Relaxed structures from a DFT study of gaseous Al(SiH3); name: (silyl)aluminium

They can include metastable forms and fragments. An ion may have rearranged or come apart. Learned potentials proposed many of the starting structures.

The neutral form of Al(SiH3) (1 Al, 3 H and 1 Si atoms, singlet), relaxed in ωB97X-D3(BJ):
5
pbc="F F F"
Al 0.939 -2.185 0.096
Si -0.064 0.15 -0.006
H -0.134 0.809 1.334
H 0.719 1.074 -0.882
H -1.46 0.153 -0.543

The cation of Al(SiH3) (1 Al, 3 H and 1 Si atoms, charge +1, doublet), relaxed in ωB97X-D3(BJ):
5
pbc="F F F"
Al 0.896 -2.064 0.085
Si -0.129 0.298 -0.012
H -0.06 0.733 1.397
H 0.779 1 -0.939
H -1.485 0.034 -0.53

The anion of Al(SiH3) (1 Al, 3 H and 1 Si atoms, charge -1, doublet), relaxed in ωB97X-D3(BJ):
5
pbc="F F F"
Al 0.86 -2.283 0.052
Si 0.023 0.118 0.024
H -0.157 0.911 1.302
H 0.666 1.167 -0.861
H -1.391 0.087 -0.518
